Relaxed structures from a DFT study of Zr(NEtMe)4 adsorbed on TiN(111), with a full layer of O in the places of the next N

They can include metastable forms and reference structures, such as a clean host or a free molecule. Learned potentials proposed many of the starting structures, and made any amorphous part.

A slab (C12H32N61O38Ti76Zr), relaxed in r2SCAN+rVV10 with the first 76 atoms held:
220
Lattice="13.0203 0 0 -6.5102 11.2759 0 0 0 33" pbc="T T F"
O 1.713 0.198 5
O 6.853 0.791 5
O 11.992 1.385 5
O 4.112 1.978 5
O 9.251 2.572 5
O 1.371 3.165 5
O 6.51 3.759 5
O -1.371 4.352 5
O 3.769 4.946 5
O 8.909 5.539 5
O 1.028 6.133 5
O 6.168 6.726 5
O -1.713 7.319 5
O 3.426 7.913 5
O -4.454 8.506 5
O 0.685 9.1 5
O 5.825 9.693 5
O -2.056 10.287 5
O 3.084 10.88 5
Ti 3.426 0.396 5.95
Ti 8.566 0.989 5.95
Ti 0.685 1.583 5.95
Ti 5.825 2.176 5.95
Ti 10.964 2.769 5.95
Ti 3.084 3.363 5.95
Ti 8.223 3.957 5.95
Ti 0.343 4.55 5.95
Ti 5.482 5.143 5.95
Ti -2.398 5.737 5.95
Ti 2.741 6.33 5.95
Ti 7.881 6.924 5.95
Ti 0 7.517 5.95
Ti 5.14 8.111 5.95
Ti -2.741 8.704 5.95
Ti 2.398 9.298 5.95
Ti -5.482 9.891 5.95
Ti -0.343 10.485 5.95
Ti 4.797 11.078 5.95
N 0 0 7.17
N 5.14 0.594 7.17
N 10.279 1.187 7.17
N 2.398 1.78 7.17
N 7.538 2.374 7.17
N -0.343 2.967 7.17
N 4.797 3.561 7.17
N 9.937 4.154 7.17
N 2.056 4.748 7.17
N 7.195 5.341 7.17
N -0.685 5.935 7.17
N 4.454 6.528 7.17
N -3.426 7.122 7.17
N 1.713 7.715 7.17
N 6.853 8.309 7.17
N -1.028 8.902 7.17
N 4.112 9.495 7.17
N -3.769 10.089 7.17
N 1.371 10.682 7.17
Ti 1.713 0.198 8.389
Ti 6.853 0.791 8.389
Ti 11.992 1.385 8.389
Ti 4.112 1.978 8.389
Ti 9.251 2.572 8.389
Ti 1.371 3.165 8.389
Ti 6.51 3.759 8.389
Ti -1.371 4.352 8.389
Ti 3.769 4.946 8.389
Ti 8.909 5.539 8.389
Ti 1.028 6.133 8.389
Ti 6.168 6.726 8.389
Ti -1.713 7.319 8.389
Ti 3.426 7.913 8.389
Ti -4.454 8.506 8.389
Ti 0.685 9.1 8.389
Ti 5.825 9.693 8.389
Ti -2.056 10.287 8.389
Ti 3.084 10.88 8.389
N 3.428 0.386 9.61
N 8.562 0.984 9.61
N 0.686 1.58 9.607
N 5.832 2.192 9.598
N 10.963 2.773 9.611
N 3.083 3.356 9.611
N 8.225 3.957 9.607
N 0.354 4.535 9.597
N 5.49 5.145 9.611
N -2.403 5.744 9.612
N 2.737 6.337 9.611
N 7.89 6.93 9.61
N -0.01 7.521 9.61
N 5.123 8.107 9.598
N -2.74 8.703 9.609
N 2.397 9.298 9.607
N -5.474 9.891 9.612
N -0.347 10.477 9.613
N 4.801 11.076 9.611
Ti 5.157 0.63 10.783
Ti 10.276 1.186 10.795
Ti 2.405 1.754 10.818
Ti 7.543 2.381 10.818
Ti -0.336 2.957 10.816
Ti 4.794 3.567 10.818
Ti 9.934 4.17 10.83
Ti 2.065 4.749 10.81
Ti 7.221 5.36 10.818
Ti -0.661 5.898 10.781
Ti 4.453 6.52 10.814
Ti 1.683 7.724 10.821
Ti 6.813 8.305 10.785
Ti 4.105 9.493 10.816
Ti 1.358 10.669 10.832
Ti -6.497 11.271 10.828
Ti -3.411 7.161 10.877
Ti -1.069 8.897 10.875
Ti -3.741 10.054 10.872
N -1.361 4.352 12.048
N 1.026 6.122 12.049
N -1.682 7.276 12.017
N -4.502 8.499 12.018
N -2.034 10.332 12.018
N 1.711 0.203 12.053
N 6.847 0.799 12.056
N 11.993 1.38 12.058
N 4.124 1.98 12.054
N 9.253 2.568 12.059
N 1.376 3.157 12.057
N 6.514 3.763 12.06
N 3.77 4.944 12.061
N 8.909 5.534 12.053
N 6.162 6.732 12.054
N 3.42 7.913 12.058
N 0.691 9.098 12.056
N 5.821 9.681 12.053
N 3.082 10.88 12.061
Ti 3.449 0.368 13.209
Ti -2.382 5.76 13.213
Ti 7.899 6.95 13.21
Ti -0.033 7.513 13.211
Ti -5.457 9.859 13.207
Ti -0.377 10.475 13.212
Ti 8.569 0.98 13.304
Ti 0.709 1.556 13.341
Ti 5.816 2.136 13.334
Ti 10.961 2.766 13.286
Ti 3.079 3.359 13.296
Ti 8.235 3.979 13.32
Ti 0.32 4.575 13.308
Ti 5.496 5.136 13.3
Ti 2.749 6.331 13.292
Ti 5.18 8.118 13.331
Ti 2.37 9.289 13.339
Ti 4.806 11.078 13.291
O -0.001 0 14.226
O 10.279 1.186 14.233
O 2.398 1.783 14.229
O 7.538 2.378 14.232
O -0.334 2.961 14.223
O 4.801 3.557 14.231
O 9.939 4.15 14.226
O 2.048 4.748 14.231
O 7.195 5.338 14.23
O -0.687 5.934 14.239
O 4.457 6.53 14.229
O 1.717 7.708 14.225
O 6.86 8.306 14.248
O 4.106 9.486 14.228
O 1.375 10.681 14.229
O 5.136 0.585 14.251
O -3.429 7.083 14.395
O -0.993 8.896 14.39
O -3.784 10.117 14.352
Ti -2.741 8.707 14.834
H 0.789 6.614 16.175
H 0.189 4.314 16.304
H 9.171 5.572 16.289
H 10.825 3.661 16.534
H 8.123 7.949 16.529
H -0.445 10.005 16.508
H -4.885 9.715 16.596
H -2.848 10.921 16.702
N -2.96 8.814 16.85
H 7.546 5.662 16.947
C -4.443 8.81 17.024
H 8.502 4.17 17.103
C 8.549 5.266 17.144
H -1.131 2.436 17.214
C 0.409 6.712 17.195
C -1.486 3.461 17.338
C -0.32 4.423 17.27
H 0.113 7.764 17.318
N -0.71 5.813 17.442
C -2.45 10.13 17.352
C -0.942 10.244 17.448
H -0.683 11.275 17.695
H 1.239 6.526 17.892
H 0.431 4.174 18.037
Zr -2.296 6.908 18.025
H -4.707 8.777 18.087
H -0.547 9.602 18.239
H -2.011 3.536 18.294
H -2.895 10.294 18.342
N 9.121 5.74 18.395
H 6.379 5.519 18.932
H 8.401 4.174 19.574
C 8.442 5.274 19.588
C 7.029 5.827 19.752
H 7.04 6.919 19.781
N -1.734 7.62 19.841
H 0.318 7.307 19.862
H -3.72 8.305 20.003
H 9.048 5.555 20.455
C -0.484 7.519 20.574
C -2.789 8.287 20.584
H 6.585 5.465 20.682
H -2.526 9.328 20.816
H -0.249 8.491 21.035
H -0.682 5.458 21.183
H -3.026 7.781 21.529
C -0.495 6.43 21.643
H 0.466 6.389 22.16
H -1.267 6.607 22.394

A slab (C12H32N61O38Ti76Zr), relaxed in r2SCAN+rVV10 with the first 76 atoms held:
220
Lattice="13.0203 0 0 -6.5102 11.2759 0 0 0 33" pbc="T T F"
O 1.713 0.198 5
O 6.853 0.791 5
O 11.992 1.385 5
O 4.112 1.978 5
O 9.251 2.572 5
O 1.371 3.165 5
O 6.51 3.759 5
O -1.371 4.352 5
O 3.769 4.946 5
O 8.909 5.539 5
O 1.028 6.133 5
O 6.168 6.726 5
O -1.713 7.319 5
O 3.426 7.913 5
O -4.454 8.506 5
O 0.685 9.1 5
O 5.825 9.693 5
O -2.056 10.287 5
O 3.084 10.88 5
Ti 3.426 0.396 5.95
Ti 8.566 0.989 5.95
Ti 0.685 1.583 5.95
Ti 5.825 2.176 5.95
Ti 10.964 2.769 5.95
Ti 3.084 3.363 5.95
Ti 8.223 3.957 5.95
Ti 0.343 4.55 5.95
Ti 5.482 5.143 5.95
Ti -2.398 5.737 5.95
Ti 2.741 6.33 5.95
Ti 7.881 6.924 5.95
Ti 0 7.517 5.95
Ti 5.14 8.111 5.95
Ti -2.741 8.704 5.95
Ti 2.398 9.298 5.95
Ti -5.482 9.891 5.95
Ti -0.343 10.485 5.95
Ti 4.797 11.078 5.95
N 0 0 7.17
N 5.14 0.594 7.17
N 10.279 1.187 7.17
N 2.398 1.78 7.17
N 7.538 2.374 7.17
N -0.343 2.967 7.17
N 4.797 3.561 7.17
N 9.937 4.154 7.17
N 2.056 4.748 7.17
N 7.195 5.341 7.17
N -0.685 5.935 7.17
N 4.454 6.528 7.17
N -3.426 7.122 7.17
N 1.713 7.715 7.17
N 6.853 8.309 7.17
N -1.028 8.902 7.17
N 4.112 9.495 7.17
N -3.769 10.089 7.17
N 1.371 10.682 7.17
Ti 1.713 0.198 8.389
Ti 6.853 0.791 8.389
Ti 11.992 1.385 8.389
Ti 4.112 1.978 8.389
Ti 9.251 2.572 8.389
Ti 1.371 3.165 8.389
Ti 6.51 3.759 8.389
Ti -1.371 4.352 8.389
Ti 3.769 4.946 8.389
Ti 8.909 5.539 8.389
Ti 1.028 6.133 8.389
Ti 6.168 6.726 8.389
Ti -1.713 7.319 8.389
Ti 3.426 7.913 8.389
Ti -4.454 8.506 8.389
Ti 0.685 9.1 8.389
Ti 5.825 9.693 8.389
Ti -2.056 10.287 8.389
Ti 3.084 10.88 8.389
N 3.416 0.4 9.61
N 8.55 0.986 9.597
N 0.686 1.582 9.609
N 5.823 2.177 9.607
N 10.973 2.769 9.612
N 3.079 3.355 9.613
N 8.228 3.955 9.611
N 0.344 4.54 9.61
N 5.478 5.138 9.61
N -2.397 5.734 9.607
N 2.748 6.347 9.598
N 7.88 6.928 9.611
N 0 7.51 9.611
N 5.141 8.111 9.606
N -2.73 8.69 9.597
N 2.407 9.299 9.611
N -5.485 9.899 9.612
N -0.347 10.491 9.611
N 4.806 11.085 9.61
Ti 5.108 0.603 10.82
Ti 10.24 1.185 10.783
Ti 7.531 2.369 10.816
Ti 4.783 3.549 10.831
Ti 9.95 4.151 10.829
Ti 2.074 4.785 10.784
Ti 7.194 5.339 10.796
Ti -0.678 5.908 10.819
Ti 4.46 6.535 10.815
Ti -3.419 7.113 10.817
Ti 1.71 7.723 10.819
Ti 6.851 8.325 10.828
Ti -1.019 8.902 10.811
Ti 4.137 9.514 10.819
Ti -3.743 10.053 10.783
Ti 1.369 10.676 10.815
Ti 0.014 0.039 10.876
Ti 2.358 1.774 10.876
Ti -0.315 2.933 10.873
N 1.746 0.154 12.018
N 11.943 1.378 12.016
N 1.393 3.211 12.018
N -4.442 8.506 12.05
N 6.849 0.792 12.055
N 4.115 1.975 12.055
N 9.247 2.56 12.054
N 6.509 3.761 12.059
N -1.372 4.357 12.054
N 3.764 4.953 12.056
N 8.91 5.535 12.059
N 1.04 6.133 12.055
N 6.17 6.723 12.057
N -1.709 7.312 12.059
N 3.431 7.918 12.06
N 0.689 9.098 12.06
N 5.826 9.689 12.051
N -2.06 10.276 12.051
N 3.078 10.887 12.055
Ti 3.397 0.393 13.223
Ti 10.989 2.739 13.208
Ti 3.05 3.351 13.216
Ti 0.365 4.521 13.212
Ti -5.467 9.916 13.208
Ti 4.816 11.106 13.208
Ti 8.609 0.998 13.336
Ti 5.801 2.169 13.321
Ti 8.233 3.957 13.294
Ti 5.483 5.133 13.304
Ti -2.375 5.712 13.34
Ti 2.734 6.29 13.33
Ti 7.879 6.921 13.289
Ti -0.004 7.513 13.297
Ti 5.151 8.137 13.315
Ti -2.761 8.731 13.324
Ti 2.413 9.292 13.308
Ti -0.333 10.488 13.275
O 5.143 0.591 14.219
O 7.533 2.366 14.228
O 4.802 3.559 14.228
O 9.935 4.154 14.225
O 2.055 4.74 14.25
O 7.194 5.341 14.233
O -0.683 5.938 14.23
O 4.458 6.533 14.23
O -3.42 7.12 14.23
O 1.718 7.713 14.231
O 6.857 8.301 14.217
O -1.031 8.902 14.227
O 4.113 9.493 14.231
O 1.373 10.686 14.23
O 10.289 1.187 14.251
O -3.774 10.09 14.252
O 2.432 1.777 14.397
O -0.361 2.989 14.356
O 6.507 11.239 14.385
Ti 0.679 1.58 14.844
H 4.492 1.77 16.304
H -1.259 10.68 16.251
H 5.688 7.682 16.443
H 7.237 9.574 16.409
H 5.088 11.037 16.39
H -2.924 8.844 16.541
H 11.525 2.304 16.569
H 1.953 3.297 16.558
H 0.289 3.844 16.762
N 0.527 1.724 16.865
H 8.064 8.122 16.93
C 1.026 3.11 17.103
H -1.32 8.369 17.082
C 7.306 8.855 17.243
C -1.698 10.473 17.233
C 11.521 0.291 17.339
C 4.229 1.531 17.338
C -0.916 1.686 17.267
C -2.158 9.034 17.294
C 5.969 8.138 17.392
N 3.747 0.16 17.477
H 10.46 0.355 17.588
H 3.469 2.253 17.664
H 5.169 8.815 17.696
H 5.112 1.702 17.969
H -0.898 10.649 17.971
Zr 1.832 0.199 18.088
H 6.04 7.34 18.132
H 5.495 10.959 18.11
H -0.995 2.178 18.245
H 1.212 3.275 18.171
H -2.566 8.787 18.276
N -5.259 9.566 18.436
H 8.469 7.822 19.376
C 7.898 8.732 19.61
H -0.092 0.812 19.884
N 1.976 1.073 19.92
H 6.929 8.414 20.017
H 3.993 1.575 20.09
H -4.586 9.273 20.391
C 0.675 1.234 20.554
C 3.074 1.642 20.67
H 0.432 2.305 20.654
H 2.891 2.701 20.904
H 3.245 1.121 21.619
H -5.744 10.772 21.844
C 0.532 0.559 21.914
H 12.529 0.663 22.281
H 1.196 1.01 22.652

A slab (C12H32N61O38Ti76Zr), relaxed in r2SCAN+rVV10 with the first 76 atoms held:
220
Lattice="13.0203 0 0 -6.5102 11.2759 0 0 0 33" pbc="T T F"
O 1.713 0.198 5
O 6.853 0.791 5
O 11.992 1.385 5
O 4.112 1.978 5
O 9.251 2.572 5
O 1.371 3.165 5
O 6.51 3.759 5
O -1.371 4.352 5
O 3.769 4.946 5
O 8.909 5.539 5
O 1.028 6.133 5
O 6.168 6.726 5
O -1.713 7.319 5
O 3.426 7.913 5
O -4.454 8.506 5
O 0.685 9.1 5
O 5.825 9.693 5
O -2.056 10.287 5
O 3.084 10.88 5
Ti 3.426 0.396 5.95
Ti 8.566 0.989 5.95
Ti 0.685 1.583 5.95
Ti 5.825 2.176 5.95
Ti 10.964 2.769 5.95
Ti 3.084 3.363 5.95
Ti 8.223 3.957 5.95
Ti 0.343 4.55 5.95
Ti 5.482 5.143 5.95
Ti -2.398 5.737 5.95
Ti 2.741 6.33 5.95
Ti 7.881 6.924 5.95
Ti 0 7.517 5.95
Ti 5.14 8.111 5.95
Ti -2.741 8.704 5.95
Ti 2.398 9.298 5.95
Ti -5.482 9.891 5.95
Ti -0.343 10.485 5.95
Ti 4.797 11.078 5.95
N 0 0 7.17
N 5.14 0.594 7.17
N 10.279 1.187 7.17
N 2.398 1.78 7.17
N 7.538 2.374 7.17
N -0.343 2.967 7.17
N 4.797 3.561 7.17
N 9.937 4.154 7.17
N 2.056 4.748 7.17
N 7.195 5.341 7.17
N -0.685 5.935 7.17
N 4.454 6.528 7.17
N -3.426 7.122 7.17
N 1.713 7.715 7.17
N 6.853 8.309 7.17
N -1.028 8.902 7.17
N 4.112 9.495 7.17
N -3.769 10.089 7.17
N 1.371 10.682 7.17
Ti 1.713 0.198 8.389
Ti 6.853 0.791 8.389
Ti 11.992 1.385 8.389
Ti 4.112 1.978 8.389
Ti 9.251 2.572 8.389
Ti 1.371 3.165 8.389
Ti 6.51 3.759 8.389
Ti -1.371 4.352 8.389
Ti 3.769 4.946 8.389
Ti 8.909 5.539 8.389
Ti 1.028 6.133 8.389
Ti 6.168 6.726 8.389
Ti -1.713 7.319 8.389
Ti 3.426 7.913 8.389
Ti -4.454 8.506 8.389
Ti 0.685 9.1 8.389
Ti 5.825 9.693 8.389
Ti -2.056 10.287 8.389
Ti 3.084 10.88 8.389
N 3.417 0.399 9.61
N 8.55 0.985 9.598
N 0.685 1.582 9.609
N 5.824 2.177 9.606
N 10.973 2.769 9.612
N 3.078 3.355 9.612
N 8.229 3.954 9.61
N 0.344 4.538 9.609
N 5.479 5.139 9.61
N -2.397 5.734 9.608
N 2.748 6.347 9.598
N 7.879 6.928 9.611
N -0.002 7.51 9.611
N 5.141 8.112 9.606
N -2.73 8.69 9.597
N 2.406 9.3 9.611
N -5.487 9.898 9.612
N -0.347 10.49 9.611
N 4.805 11.084 9.61
Ti 5.11 0.604 10.819
Ti 10.239 1.185 10.785
Ti 7.531 2.371 10.815
Ti 4.782 3.549 10.828
Ti 9.95 4.148 10.83
Ti 2.072 4.786 10.784
Ti 7.198 5.338 10.795
Ti -0.676 5.904 10.818
Ti 4.46 6.536 10.816
Ti -3.419 7.114 10.818
Ti 1.709 7.722 10.812
Ti 6.848 8.323 10.829
Ti -1.021 8.902 10.813
Ti 4.136 9.513 10.821
Ti -3.745 10.052 10.781
Ti 1.367 10.675 10.819
Ti 0.015 0.04 10.874
Ti 2.358 1.773 10.874
Ti -0.316 2.933 10.878
N 1.744 0.154 12.014
N 11.943 1.379 12.019
N 1.391 3.212 12.02
N 3.765 4.954 12.049
N 6.845 0.79 12.059
N 4.116 1.976 12.05
N 9.249 2.56 12.056
N 6.511 3.76 12.056
N -1.37 4.353 12.055
N 8.908 5.535 12.059
N 1.039 6.131 12.052
N 6.169 6.726 12.059
N -1.712 7.314 12.055
N 3.431 7.918 12.06
N -4.441 8.506 12.053
N 0.686 9.101 12.06
N 5.823 9.685 12.054
N -2.059 10.275 12.054
N 3.076 10.888 12.055
Ti 3.397 0.392 13.208
Ti 10.993 2.74 13.219
Ti 3.052 3.357 13.206
Ti 0.365 4.521 13.225
Ti -5.47 9.918 13.208
Ti 4.816 11.107 13.208
Ti 8.609 0.998 13.333
Ti 5.799 2.164 13.317
Ti 8.235 3.957 13.298
Ti 5.484 5.134 13.294
Ti -2.377 5.713 13.32
Ti 2.73 6.293 13.318
Ti 7.878 6.921 13.292
Ti -0.004 7.515 13.274
Ti 5.152 8.136 13.342
Ti -2.765 8.729 13.34
Ti 2.408 9.289 13.301
Ti -0.339 10.491 13.301
O 5.139 0.592 14.23
O 7.53 2.368 14.229
O 4.803 3.562 14.216
O 9.936 4.155 14.228
O 7.193 5.337 14.232
O -0.685 5.936 14.221
O 4.455 6.53 14.23
O -3.417 7.119 14.228
O 1.715 7.711 14.227
O 6.855 8.303 14.226
O -1.034 8.899 14.23
O 4.108 9.491 14.23
O -3.774 10.093 14.248
O 1.371 10.685 14.23
O 10.287 1.186 14.252
O 2.059 4.739 14.252
O 2.434 1.79 14.384
O -0.356 2.994 14.398
O 6.502 11.244 14.356
Ti 0.693 1.573 14.842
H 0.398 6.596 16.235
H -1.302 4.791 16.322
H 3.336 0.624 16.356
H 5.983 2.759 16.422
H 3.572 3.186 16.396
H 2.817 6.047 16.522
H -5.353 10.588 16.544
H 11.616 1.828 16.582
H 11.959 0.109 16.774
N 0.67 1.356 16.859
H 4.441 4.62 16.899
H 2.444 7.683 17.048
C 12.241 1.109 17.117
C 1.416 0.115 17.245
C 4.171 3.604 17.224
C 0.797 6.323 17.218
C 2.917 0.292 17.306
C 2.277 6.628 17.271
C 5.449 2.786 17.371
C -0.953 4.678 17.352
N 0.48 4.925 17.474
H -3.126 10.612 17.548
H 5.248 1.759 17.681
H -1.211 3.663 17.683
H -1.525 5.366 17.99
H 0.255 6.94 17.951
H 3.215 1.009 18.078
Zr 1.387 3.235 18.079
H 6.113 3.241 18.108
H 12.022 1.187 18.188
H -5.475 11.074 18.224
H 2.697 6.404 18.254
N 3.336 3.667 18.421
H 4.522 5.147 19.331
C 4.005 4.21 19.582
H 1.818 1.254 19.846
N 0.573 2.926 19.916
H 4.755 3.523 19.997
H -0.862 4.426 20.116
H 3.277 4.429 20.365
C 1.09 1.713 20.535
H 0.281 0.973 20.652
C -0.452 3.594 20.687
H -1.276 2.909 20.936
H -0.067 4 21.63
H 2.595 2.64 21.785
C 1.784 1.918 21.878
H 2.201 0.975 22.235
H 1.086 2.279 22.634

A slab (C12H32N61O38Ti76Zr), relaxed in rev-vdW-DF2 with the first 76 atoms held:
220
Lattice="13.0385 0 0 -6.5193 11.2917 0 0 0 33.0462" pbc="T T F"
O 1.715 0.198 5.007
O 6.863 0.792 5.007
O 12.009 1.387 5.007
O 4.118 1.981 5.007
O 9.264 2.576 5.007
O 1.373 3.169 5.007
O 6.519 3.764 5.007
O -1.373 4.358 5.007
O 3.774 4.953 5.007
O 8.921 5.547 5.007
O 1.029 6.142 5.007
O 6.177 6.735 5.007
O -1.715 7.329 5.007
O 3.431 7.924 5.007
O -4.46 8.518 5.007
O 0.686 9.113 5.007
O 5.833 9.707 5.007
O -2.059 10.301 5.007
O 3.088 10.895 5.007
Ti 3.431 0.397 5.958
Ti 8.578 0.99 5.958
Ti 0.686 1.585 5.958
Ti 5.833 2.179 5.958
Ti 10.979 2.773 5.958
Ti 3.088 3.368 5.958
Ti 8.234 3.962 5.958
Ti 0.344 4.556 5.958
Ti 5.49 5.15 5.958
Ti -2.401 5.745 5.958
Ti 2.745 6.339 5.958
Ti 7.892 6.934 5.958
Ti 0 7.527 5.958
Ti 5.147 8.122 5.958
Ti -2.745 8.716 5.958
Ti 2.401 9.311 5.958
Ti -5.49 9.905 5.958
Ti -0.344 10.5 5.958
Ti 4.804 11.094 5.958
N 0 0 7.18
N 5.147 0.595 7.18
N 10.293 1.189 7.18
N 2.401 1.782 7.18
N 7.549 2.377 7.18
N -0.344 2.971 7.18
N 4.804 3.566 7.18
N 9.951 4.16 7.18
N 2.059 4.755 7.18
N 7.205 5.348 7.18
N -0.686 5.943 7.18
N 4.46 6.537 7.18
N -3.431 7.132 7.18
N 1.715 7.726 7.18
N 6.863 8.321 7.18
N -1.029 8.915 7.18
N 4.118 9.508 7.18
N -3.774 10.103 7.18
N 1.373 10.697 7.18
Ti 1.715 0.198 8.401
Ti 6.863 0.792 8.401
Ti 12.009 1.387 8.401
Ti 4.118 1.981 8.401
Ti 9.264 2.576 8.401
Ti 1.373 3.169 8.401
Ti 6.519 3.764 8.401
Ti -1.373 4.358 8.401
Ti 3.774 4.953 8.401
Ti 8.921 5.547 8.401
Ti 1.029 6.142 8.401
Ti 6.177 6.735 8.401
Ti -1.715 7.329 8.401
Ti 3.431 7.924 8.401
Ti -4.46 8.518 8.401
Ti 0.686 9.113 8.401
Ti 5.833 9.707 8.401
Ti -2.059 10.301 8.401
Ti 3.088 10.895 8.401
N 3.432 0.387 9.622
N 8.574 0.986 9.623
N 0.687 1.582 9.62
N 5.84 2.195 9.611
N 10.978 2.777 9.623
N 3.087 3.362 9.623
N 8.236 3.962 9.62
N 0.354 4.542 9.61
N 5.497 5.152 9.624
N -2.406 5.752 9.624
N 2.741 6.345 9.624
N 7.901 6.94 9.622
N -0.009 7.532 9.623
N 5.13 8.119 9.611
N -2.744 8.715 9.622
N 2.4 9.311 9.621
N -5.482 9.905 9.624
N -0.348 10.492 9.626
N 4.807 11.092 9.624
Ti 5.163 0.63 10.799
Ti 10.29 1.188 10.814
Ti 2.407 1.76 10.833
Ti 7.553 2.384 10.834
Ti -0.338 2.963 10.832
Ti 4.801 3.57 10.833
Ti 9.948 4.174 10.843
Ti 2.066 4.756 10.827
Ti 7.226 5.366 10.833
Ti -0.664 5.909 10.797
Ti 4.46 6.531 10.831
Ti 1.689 7.734 10.837
Ti 6.824 8.317 10.8
Ti 4.111 9.507 10.834
Ti 1.36 10.687 10.846
Ti -6.508 11.287 10.842
Ti -3.417 7.168 10.888
Ti -1.067 8.911 10.886
Ti -3.749 10.071 10.883
N -1.689 7.291 12.035
N -4.504 8.512 12.034
N -2.039 10.343 12.034
N 1.713 0.203 12.066
N 6.856 0.799 12.07
N 12.01 1.382 12.073
N 4.128 1.983 12.068
N 9.265 2.572 12.073
N 1.377 3.162 12.072
N 6.522 3.768 12.074
N -1.365 4.358 12.062
N 3.774 4.952 12.076
N 8.921 5.543 12.067
N 1.027 6.133 12.063
N 6.171 6.741 12.068
N 3.425 7.924 12.074
N 0.69 9.111 12.071
N 5.828 9.696 12.067
N 3.085 10.896 12.076
Ti 3.455 0.371 13.225
Ti -2.384 5.768 13.232
Ti 7.906 6.962 13.226
Ti -0.035 7.521 13.23
Ti -5.469 9.872 13.223
Ti -0.379 10.492 13.232
Ti 8.579 0.98 13.321
Ti 5.825 2.143 13.348
Ti 10.975 2.772 13.305
Ti 3.082 3.363 13.316
Ti 8.247 3.984 13.332
Ti 0.323 4.579 13.319
Ti 5.504 5.143 13.318
Ti 2.75 6.342 13.312
Ti 5.182 8.128 13.344
Ti 4.812 11.094 13.31
Ti 0.707 1.559 13.357
Ti 2.373 9.303 13.354
O -0.337 2.966 14.25
O 5.142 0.586 14.275
O 10.293 1.189 14.26
O 2.401 1.784 14.256
O 7.548 2.382 14.259
O 4.806 3.563 14.258
O 9.953 4.157 14.254
O 2.051 4.755 14.258
O 7.205 5.347 14.254
O -0.69 5.944 14.265
O 4.462 6.538 14.257
O 1.717 7.719 14.254
O 6.87 8.318 14.271
O 4.111 9.501 14.255
O 1.373 10.697 14.257
O -6.519 11.291 14.253
O -3.437 7.092 14.422
O -0.998 8.911 14.419
O -3.79 10.13 14.375
Ti -2.749 8.72 14.877
H 0.781 6.604 16.244
H 9.167 5.564 16.318
H 0.146 4.29 16.38
H 10.796 3.623 16.635
H 8.089 7.994 16.581
H -4.918 9.773 16.633
H -0.455 10.032 16.561
H -2.866 10.963 16.751
N -2.995 8.848 16.905
H 7.519 5.678 16.956
H 8.466 4.169 17.15
C -4.484 8.86 17.073
C 8.524 5.274 17.173
C 0.389 6.71 17.267
H -1.161 2.416 17.35
C -1.525 3.449 17.449
C -0.358 4.418 17.355
H 0.097 7.772 17.384
C -2.473 10.163 17.407
N -0.742 5.816 17.51
C -0.96 10.269 17.509
H 5.826 0.013 17.764
H 1.216 6.519 17.979
H 0.405 4.178 18.126
Zr -2.336 6.924 18.078
H -4.755 8.839 18.144
H -0.566 9.617 18.303
H 10.986 3.544 18.412
N 9.084 5.761 18.43
H -2.921 10.337 18.404
H 6.321 5.634 18.929
H 8.301 4.211 19.607
C 8.376 5.318 19.621
C 6.973 5.915 19.769
H 7.017 7.014 19.811
N -1.786 7.59 19.923
H 0.262 7.178 19.98
H -3.739 8.397 20.071
H 8.984 5.581 20.502
H 6.5 5.555 20.695
C -0.56 7.372 20.685
C -2.816 8.299 20.67
H -2.489 9.322 20.943
H -0.861 5.267 21.117
H -0.298 8.299 21.234
H -3.103 7.777 21.602
C -0.66 6.2 21.665
H 0.281 6.08 22.222
H -1.466 6.348 22.398
